Relaxed surfaces of Ti5CuSn3 (P63/mcm)

Miller indices refer to the conventional cell with roughly a = 8.1 Å, c = 5.5 Å. A slab's termination, or an adsorbate's site, needn't be the most stable one. Unless it was free, the lattice is the bulk crystal's, which may come from another functional.

A (10-10) slab (4 Cu, 12 Sn and 20 Ti atoms), relaxed in PBEsol:
36
Lattice="5.4735 0 0 0 8.111 0 0 0 27.1192" pbc="T T F"
Sn 1.368 2.49 7.314
Sn 4.105 5.621 7.314
Ti 0 0 7.85
Ti 2.737 0 7.85
Ti 4.105 2.82 7.984
Ti 1.368 5.291 7.984
Cu 0 4.056 9.733
Cu 2.737 4.056 9.733
Sn 4.105 0.999 10.095
Sn 1.368 7.112 10.095
Ti 1.368 1.887 10.153
Ti 4.105 6.224 10.153
Ti 4.105 3.093 11.86
Ti 1.368 5.018 11.86
Ti 0 0 12.377
Ti 2.737 0 12.377
Sn 1.368 2.461 12.824
Sn 4.105 5.65 12.824
Sn 4.105 1.595 14.295
Sn 1.368 6.516 14.295
Ti 0 4.056 14.742
Ti 2.737 4.056 14.742
Ti 1.368 0.962 15.26
Ti 4.105 7.149 15.26
Ti 4.105 2.169 16.967
Sn 1.368 3.056 17.025
Sn 4.105 5.055 17.025
Ti 1.368 5.942 16.967
Cu 0 0 17.386
Cu 2.737 0 17.386
Ti 1.368 1.236 19.135
Ti 4.105 6.875 19.135
Ti 0 4.056 19.269
Ti 2.737 4.056 19.269
Sn 4.105 1.566 19.805
Sn 1.368 6.545 19.805

A (11-22) slab (10 Cu, 30 Sn and 50 Ti atoms), relaxed in PBEsol with the first 24 atoms held:
90
Lattice="9.7851 0 0 0 14.0487 0 0 0 24.9901" pbc="T T F"
Ti 1.362 5.15 10.756
Sn 6.138 7.024 10.835
Ti 1.362 8.898 10.756
Sn 9.471 0 11.887
Ti 4.461 1.874 11.966
Ti 4.461 12.175 11.966
Sn 8.96 4.327 12.232
Sn 8.96 9.722 12.232
Ti 3.79 7.024 12.419
Cu 6.123 0 12.495
Ti 1.231 2.341 12.495
Ti 6.123 4.683 12.495
Cu 1.231 7.024 12.495
Ti 6.123 9.366 12.495
Ti 1.231 11.707 12.495
Ti 8.457 7.024 12.571
Sn 3.287 4.327 12.758
Sn 3.287 9.722 12.758
Ti 7.786 1.874 13.024
Ti 7.786 12.175 13.024
Sn 2.776 0 13.103
Ti 1.099 5.15 14.235
Sn 6.109 7.024 14.156
Ti 1.099 8.898 14.235
Sn 6.129 0 7.462
Sn 5.84 4.445 7.486
Sn 5.84 9.604 7.486
Ti 1.625 1.764 7.715
Ti 1.625 12.285 7.715
Cu 3.474 0 7.902
Cu 7.95 7.024 7.903
Ti 7.785 2.373 8.02
Sn 0.223 4.271 7.993
Sn 0.223 9.778 7.993
Ti 7.785 11.676 8.02
Ti 3.054 4.666 8.086
Ti 3.054 9.383 8.086
Ti 0.775 7.024 8.235
Ti 5.326 7.024 8.174
Sn 9.391 0 8.347
Ti 4.693 2.146 8.567
Ti 4.693 11.903 8.567
Ti 7.808 5.114 9.536
Ti 7.808 8.935 9.536
Sn 3.061 7.024 9.668
Ti 2.022 0 10.121
Cu 4.721 0 10.096
Ti 9.484 2.309 10.146
Sn 2.525 2.738 10.09
Sn 2.525 11.311 10.09
Ti 9.484 11.739 10.146
Ti 7.222 0 10.188
Ti 4.616 4.683 10.236
Ti 4.616 9.366 10.236
Cu 9.345 7.024 10.303
Sn 6.665 2.707 10.545
Sn 6.665 11.342 10.545
Sn 5.582 2.707 14.445
Sn 5.582 11.342 14.445
Cu 2.902 7.024 14.687
Ti 5.025 0 14.802
Ti 2.762 2.309 14.844
Ti 7.631 4.683 14.754
Ti 7.631 9.366 14.754
Ti 2.762 11.739 14.844
Ti 0.439 0 14.869
Cu 7.526 0 14.894
Sn 9.722 2.738 14.9
Sn 9.722 11.311 14.9
Sn 9.186 7.024 15.322
Ti 4.439 5.114 15.454
Ti 4.439 8.935 15.454
Ti 7.554 2.146 16.423
Ti 7.554 11.903 16.423
Sn 2.856 0 16.643
Ti 1.686 7.024 16.755
Ti 6.921 7.024 16.816
Ti 9.192 4.666 16.904
Ti 9.192 9.383 16.904
Ti 4.462 2.373 16.97
Sn 2.239 4.271 16.997
Sn 2.239 9.778 16.997
Ti 4.462 11.676 16.97
Cu 8.772 0 17.088
Cu 4.297 7.024 17.087
Ti 0.836 1.764 17.276
Ti 0.836 12.285 17.276
Sn 6.118 0 17.528
Sn 6.406 4.445 17.505
Sn 6.406 9.604 17.505

A (21-31) slab (10 Cu, 30 Sn and 50 Ti atoms), relaxed in PBEsol with the first 29 atoms held:
90
Lattice="9.7851 0 0 2.7617 13.3416 0 0 0 26.3237" pbc="T T F"
Ti 11.016 8.947 11.011
Ti 3.193 1.392 11.29
Ti 6.423 0.696 11.409
Sn 7.94 5.269 11.487
Cu 4.593 5.786 11.807
Sn 11.03 6.303 12.128
Ti 2.762 10.876 12.206
Ti 5.992 10.18 12.324
Ti 7.954 2.625 12.604
Sn 1.005 2.213 12.768
Ti 9.316 11.08 12.882
Sn 5.118 2.661 13.045
Ti 8.682 7.65 12.962
Cu 6.123 7.715 13.002
Ti 3.564 7.779 13.042
Sn 7.129 12.768 12.959
Ti 2.93 4.349 13.122
Sn 11.241 13.216 13.236
Ti 4.293 12.805 13.4
Ti 6.255 5.249 13.679
Ti 9.485 4.553 13.798
Sn 11.001 9.126 13.876
Cu 7.654 9.643 14.196
Sn 4.307 10.16 14.516
Ti 3.062 1.392 14.594
Ti 6.292 0.696 14.713
Ti 11.016 6.482 14.992
Sn 4.067 6.071 15.157
Ti 9.616 1.595 15.27
Sn 7.741 11.925 7.335
Ti 6.51 3.009 7.675
Ti 9.565 2.676 7.812
Sn 10.81 5.151 8.013
Sn 7.542 7.952 7.991
Ti 4.631 8.283 7.981
Cu 0.069 0.168 8.101
Sn 5.301 5.512 8.123
Sn 1.841 8.361 8.216
Ti 5.251 12.838 8.189
Ti 7.306 0.058 8.317
Ti 3.318 3.597 8.3
Ti 9.491 10.078 8.5
Ti 8.059 4.99 8.679
Ti 2.982 10.979 8.89
Sn 4.768 1.25 8.985
Ti 6.072 10.213 9.039
Cu 1.794 1.794 9.092
Ti 9.542 7.026 9.748
Ti 3.053 6.277 9.757
Sn 7.935 2.399 9.876
Ti 7.672 12.022 10.253
Ti 5.558 3.815 10.436
Ti 6.166 7.155 10.391
Sn 10.558 11.74 10.424
Ti 10.298 3.844 10.551
Sn 4.036 8.919 10.595
Ti 9.736 0.513 10.657
Cu 3.017 3.865 10.692
Sn 4.837 12.135 10.74
Sn 8.147 9.286 10.839
Sn 7.42 3.274 15.288
Cu 9.065 11.409 15.259
Sn 8.2 6.529 15.4
Ti 11.632 11.608 15.515
Ti 6.622 11.691 15.495
Sn 1.702 3.708 15.563
Ti 6.064 8.288 15.651
Ti 4.583 3.381 15.78
Sn 4.276 13.011 16.134
Ti 2.74 8.376 16.247
Ti 9.322 9.114 16.249
Cu 7.795 0.594 16.917
Sn 4.771 0.809 17.048
Ti 6.176 5.227 16.973
Ti 9.276 4.483 17.092
Ti 4.319 10.426 17.338
Ti 2.773 5.342 17.518
Ti 2.259 2.01 17.603
Ti 9.265 11.946 17.587
Sn 10.426 7.042 17.828
Sn 7.12 10.08 17.803
Ti 7.021 2.726 17.91
Cu 9.506 2 18.033
Ti 7.598 7.256 17.989
Sn 4.719 7.471 18.046
Sn 11.352 10.204 18.033
Ti 12.399 12.731 18.164
Ti 5.705 12.466 18.367
Sn 4.504 3.52 18.719
Cu 1.17 3.885 18.882

A (21-32) slab (12 Cu, 36 Sn and 60 Ti atoms), relaxed in PBEsol with the first 42 atoms held:
108
Lattice="9.7851 0 0 3.6617 16.7244 0 0 0 26.258" pbc="T T F"
Sn 9.08 9.646 11.133
Ti 10.085 1.726 11.161
Ti 11.916 10.088 11.161
Ti 3.83 15.147 11.224
Sn 11.93 12.956 11.286
Ti 3.53 2.405 11.352
Sn 4.967 9.932 11.575
Ti 1.103 4.882 11.732
Cu 3.662 4.923 11.796
Cu 5.493 13.286 11.796
Ti 6.221 4.965 11.86
Sn 6.018 16.639 12.017
Ti 3.793 7.441 12.241
Sn 8.84 13.615 12.307
Ti 7.023 8.121 12.432
Ti 7.155 11.424 12.369
Ti 8.854 16.483 12.432
Sn 8.029 0.201 12.459
Sn 5.718 2.515 13.039
Ti 8.554 2.956 13.067
Ti 10.254 8.015 13.13
Ti 10.385 11.319 13.067
Sn 8.569 5.824 13.191
Ti 3.83 11.998 13.258
Sn 1.605 2.8 13.481
Ti 11.188 14.475 13.638
Cu 2.131 6.154 13.702
Cu 3.962 14.516 13.702
Ti 6.521 14.558 13.766
Sn 2.656 9.508 13.923
Ti 0.431 0.31 14.146
Sn 5.478 6.484 14.213
Ti 3.662 0.99 14.337
Ti 3.793 4.293 14.274
Ti 5.493 9.352 14.337
Sn 8.329 9.794 14.365
Sn 6.018 12.108 14.944
Ti 6.892 0.884 15.035
Ti 7.023 4.187 14.972
Ti 8.854 12.549 14.972
Sn 8.869 15.417 15.097
Ti 10.254 4.867 15.163
Sn 8.334 7.594 7.568
Ti 7.222 16.008 7.582
Ti 6.415 0.368 7.786
Cu 6.452 2.879 7.897
Ti 7.099 12.854 7.906
Sn 9.388 14.302 7.956
Cu 8.405 10.54 8.086
Ti 4.124 2.119 8.151
Ti 8.869 2.639 8.203
Sn 11.984 11.141 8.383
Ti 7.215 5.2 8.484
Sn 4.972 14.568 8.495
Ti 10.038 5.693 8.744
Ti 10.37 8.989 8.709
Ti 12.024 13.946 8.71
Sn 8.819 0.053 9.135
Sn 1.733 3.291 9.176
Ti 1.897 0.523 9.297
Ti 3.596 8.853 9.312
Ti 3.241 5.546 9.441
Ti 6.884 9.194 9.476
Cu 5.154 4.007 9.68
Ti 4.414 12.127 9.817
Ti 9.54 12.155 9.779
Sn 4.644 0.212 9.882
Cu 6.855 11.605 9.898
Sn 5.574 6.906 10.042
Ti 7.252 14.361 10.164
Ti 6.775 1.902 10.343
Sn 8.536 4.041 10.529
Ti 8.484 6.909 10.527
Ti 10.445 15.242 10.515
Sn 11.36 7.338 10.621
Sn 11.709 12.37 15.349
Cu 10.488 7.336 15.395
Sn 9.103 2.399 15.668
Cu 12.194 15.601 15.708
Ti 3.162 7.418 15.825
Ti 7.928 7.392 15.805
Ti 10.485 9.882 15.979
Sn 5.792 16.074 16.107
Ti 2.109 2.222 16.203
Ti 4.131 13.843 16.215
Sn 4.943 2.663 16.345
Ti 3.957 10.558 16.314
Ti 5.491 5.438 16.802
Ti 7.171 10.395 16.827
Ti 7.33 13.78 16.912
Sn 2.649 4.917 17.002
Ti 10.337 14.187 17.011
Sn 5.496 8.248 17.071
Ti 4.561 0.124 17.409
Ti 9.636 0.478 17.472
Sn 8.232 5.165 17.497
Cu 10.807 16.639 17.539
Ti 7.304 2.471 17.713
Ti 10.477 6.808 17.705
Cu 9.197 9.085 17.88
Sn 9.282 11.83 17.885
Ti 10.303 3.289 17.99
Sn 2.309 9.063 18.138
Ti 12.228 11.986 18.089
Sn 5.326 12.149 18.262
Ti 5.394 14.917 18.615
Sn 12.439 14.805 18.662
Sn 2.228 1.005 18.8

A (10-11) slab (12 Cu, 36 Sn and 60 Ti atoms), relaxed in PBEsol with the first 42 atoms held:
108
Lattice="9.7851 0 0 3.0617 14.7632 0 0 0 27.7973" pbc="T T F"
Cu 6.123 2.789 11.74
Ti 7.786 4.735 11.667
Cu 2.762 10.17 11.74
Ti 4.424 12.116 11.667
Ti 4.461 0.843 11.812
Ti 10.885 8.224 11.812
Sn 2.776 2.976 12.319
Sn 9.199 10.357 12.319
Ti 1.231 0.561 12.459
Ti 7.654 7.942 12.459
Ti 7.786 1.168 12.819
Sn 5.598 5.972 12.819
Ti 4.424 8.55 12.819
Sn 12.021 13.353 12.819
Ti 2.762 5.714 13.179
Ti 9.185 13.096 13.179
Sn 9.711 6.134 13.32
Sn 6.349 13.515 13.32
Ti 10.213 3.462 13.826
Ti 6.852 10.844 13.826
Cu 7.654 3.486 13.899
Cu 4.293 10.867 13.899
Ti 5.095 3.509 13.971
Ti 11.519 10.891 13.971
Sn 5.598 0.838 14.477
Sn 2.236 8.22 14.477
Ti 2.762 1.258 14.618
Ti 9.185 8.639 14.618
Sn 9.711 1 14.978
Ti 7.523 5.804 14.978
Sn 6.349 8.381 14.978
Ti 4.161 13.185 14.978
Ti 4.293 6.411 15.338
Ti 10.716 13.793 15.338
Sn 2.747 3.996 15.479
Sn 9.171 11.378 15.479
Ti 10.847 6.129 15.985
Ti 7.486 13.51 15.985
Ti 7.523 2.237 16.13
Cu 9.185 4.183 16.057
Ti 4.161 9.619 16.13
Cu 5.823 11.565 16.057
Cu 9.714 8.488 7.606
Ti 7.796 6.829 7.765
Sn 6.134 8.965 7.888
Ti 10.89 10.772 7.877
Sn 9.501 1.615 8.16
Sn 2.63 4.413 8.269
Ti 4.647 6.571 8.269
Sn 8.682 12.257 8.314
Ti 10.907 14.008 8.336
Ti 1.418 6.804 8.602
Cu 4.643 2.737 8.781
Ti 9.512 4.387 8.842
Sn 6.621 4.585 8.847
Ti 4.802 0.208 8.887
Ti 6.039 11.582 8.939
Sn 3.278 12.222 8.856
Cu 11.294 9.126 9.53
Ti 3.931 9.561 9.532
Ti 8.523 9.665 9.513
Ti 7.066 1.91 9.566
Ti 2.157 2.112 9.689
Sn 5.551 14.185 10.096
Sn 8.981 6.891 10.225
Ti 6.143 7.205 10.268
Ti 12.514 14.608 10.345
Ti 10.782 11.697 10.462
Ti 4.437 4.423 10.678
Sn 3.306 7.039 10.68
Sn 9.733 14.295 10.802
Ti 1.259 5.009 10.965
Ti 7.622 12.406 11.019
Sn 9.474 2.603 11.115
Sn 6.166 9.963 11.19
Sn 5.781 4.391 16.607
Sn 2.473 11.75 16.682
Ti 4.324 1.947 16.778
Ti 10.687 9.345 16.832
Sn 2.213 0.058 16.996
Sn 8.641 7.314 17.117
Ti 7.51 9.93 17.12
Ti 1.165 2.657 17.335
Ti 5.803 7.149 17.53
Ti 12.28 14.509 17.452
Sn 2.966 7.462 17.573
Sn 6.395 0.169 17.702
Ti 9.789 12.241 18.108
Ti 4.88 12.444 18.231
Ti 3.424 4.689 18.285
Ti 8.016 4.792 18.265
Cu 10.438 5.227 18.267
Sn 8.668 2.132 18.942
Ti 5.908 2.771 18.859
Ti 7.145 14.146 18.91
Sn 5.326 9.768 18.951
Ti 2.435 9.966 18.955
Cu 7.304 11.616 19.016
Ti 10.528 7.55 19.195
Ti 1.04 0.345 19.461
Sn 3.264 2.096 19.483
Ti 7.299 7.782 19.528
Sn 9.317 9.941 19.528
Sn 12.231 12.738 19.637
Ti 1.057 3.581 19.92
Sn 5.812 5.389 19.909
Ti 4.151 7.524 20.033
Cu 2.233 5.866 20.191

A (11-21) slab (8 Cu, 24 Sn and 40 Ti atoms), relaxed in PBEsol with the first 26 atoms held:
72
Lattice="9.7851 0 0 -0.3 9.7805 0 0 0 27.3561" pbc="T T F"
Ti 5.992 6.179 11.591
Ti 9.354 2.247 12.242
Ti 1.959 9.418 12.242
Ti 6.123 2.951 12.297
Ti 2.762 6.211 12.297
Cu 9.185 9.471 12.297
Ti 9.316 6.915 12.351
Ti 6.626 9.524 12.351
Ti 2.893 2.983 13.002
Sn 4.578 0.846 13.489
Sn 0.705 4.602 13.489
Cu 1.231 1.269 13.926
Ti 7.654 4.529 13.926
Sn 4.818 4.968 13.867
Ti 4.293 7.789 13.926
Sn 7.129 7.351 13.985
Sn 7.669 1.692 14.362
Sn 1.456 7.717 14.362
Ti 9.054 9.336 14.85
Ti 5.321 2.795 15.5
Ti 2.63 5.404 15.5
Ti 2.893 0.291 15.61
Cu 2.762 2.848 15.555
Ti 0.203 2.901 15.61
Ti 9.185 6.108 15.555
Ti 5.823 9.368 15.555
Sn 7.844 8.088 7.337
Sn 1.089 1.123 7.44
Cu 4.648 4.793 7.503
Ti 8.035 1.065 7.604
Ti 0.818 8.064 7.604
Sn 5.185 1.531 7.732
Sn 1.371 5.229 7.732
Ti 2.992 3.085 8.451
Cu 6.244 6.438 8.7
Ti 9.481 3.119 8.961
Ti 8.85 6.139 9.033
Ti 5.865 9.034 9.033
Ti 2.827 9.572 8.961
Ti 6.272 3.83 9.152
Ti 3.636 6.387 9.152
Ti 9.252 9.54 9.666
Sn 7.435 1.488 10.266
Sn 1.259 7.477 10.266
Cu 7.586 7.822 10.53
Ti 4.57 1.377 10.644
Sn 1.717 1.77 10.576
Ti 1.236 4.61 10.644
Sn 4.086 4.213 10.774
Sn 8.188 4.551 11.136
Sn 4.298 8.323 11.136
Ti 5.902 6.086 16.3
Sn 7.665 4.024 16.688
Sn 3.787 7.785 16.688
Sn 7.837 8.082 16.995
Ti 7.642 1.166 17.161
Ti 0.931 7.675 17.161
Sn 0.674 0.695 17.296
Cu 4.187 4.317 17.454
Sn 4.847 1.067 17.729
Sn 0.918 4.877 17.729
Ti 2.523 2.602 17.943
Ti 9.084 2.727 18.729
Ti 8.228 6.043 18.741
Ti 5.788 8.41 18.741
Ti 2.447 9.164 18.729
Ti 6.208 3.373 18.835
Cu 5.646 5.822 18.827
Ti 3.181 6.308 18.835
Ti 8.822 9.097 19.333
Sn 7.178 1.075 20.062
Sn 0.855 7.208 20.062
